Relaxed crystal structures

Cu3Mg2AsO6 (R-3c), relaxed in r2SCAN:
{"group": "R-3c", "cell": {"a": 5.18, "c": 33.968}, "sites": [["Cu", "18e", 0.3683, 0, 0.25], ["Mg", "12c", 0, 0, 0.1678], ["As", "6b", 0, 0, 0], ["O", "36f", 0.0039, 0.3035, 0.5293]]}

Ag3Mg2SbO6 (R-3c), relaxed in r2SCAN:
{"group": "R-3c", "cell": {"a": 5.356, "c": 37.413}, "sites": [["Ag", "18e", 0.3378, 0, 0.25], ["Mg", "12c", 0, 0, 0.1667], ["Sb", "6b", 0, 0, 0], ["O", "36f", -0.0006, 0.3188, 0.5275]]}

BiCu3Mg2O6 (R-3c), relaxed in r2SCAN:
{"group": "R-3c", "cell": {"a": 5.503, "c": 34.456}, "sites": [["Cu", "18e", 0.3318, 0, 0.25], ["Mg", "12c", 0, 0, 0.1665], ["Bi", "6b", 0, 0, 0], ["O", "36f", -0.0012, 0.3384, 0.5306]]}

Ag3BiMg2O6 (R-3c), relaxed in r2SCAN:
{"group": "R-3c", "cell": {"a": 5.468, "c": 37.647}, "sites": [["Ag", "18e", 0.3335, 0, 0.25], ["Mg", "12c", 0, 0, 0.1666], ["Bi", "6b", 0, 0, 0], ["O", "36f", -0.0005, 0.3344, 0.528]]}

Ca2Cu3SbO6 (R-3c), relaxed in r2SCAN:
{"group": "R-3c", "cell": {"a": 5.868, "c": 34.3}, "sites": [["Cu", "18e", 0.3946, 0, 0.25], ["Ca", "12c", 0, 0, 0.1738], ["Sb", "6b", 0, 0, 0], ["O", "36f", 0.0261, 0.3027, 0.5306]]}

Ag3Zn2SbO6 (R-3c), relaxed in r2SCAN:
{"group": "R-3c", "cell": {"a": 5.369, "c": 37.643}, "sites": [["Ag", "18e", 0.3385, 0, 0.25], ["Zn", "12c", 0, 0, 0.1667], ["Sb", "6b", 0, 0, 0], ["O", "36f", -0.0008, 0.3164, 0.5278]]}
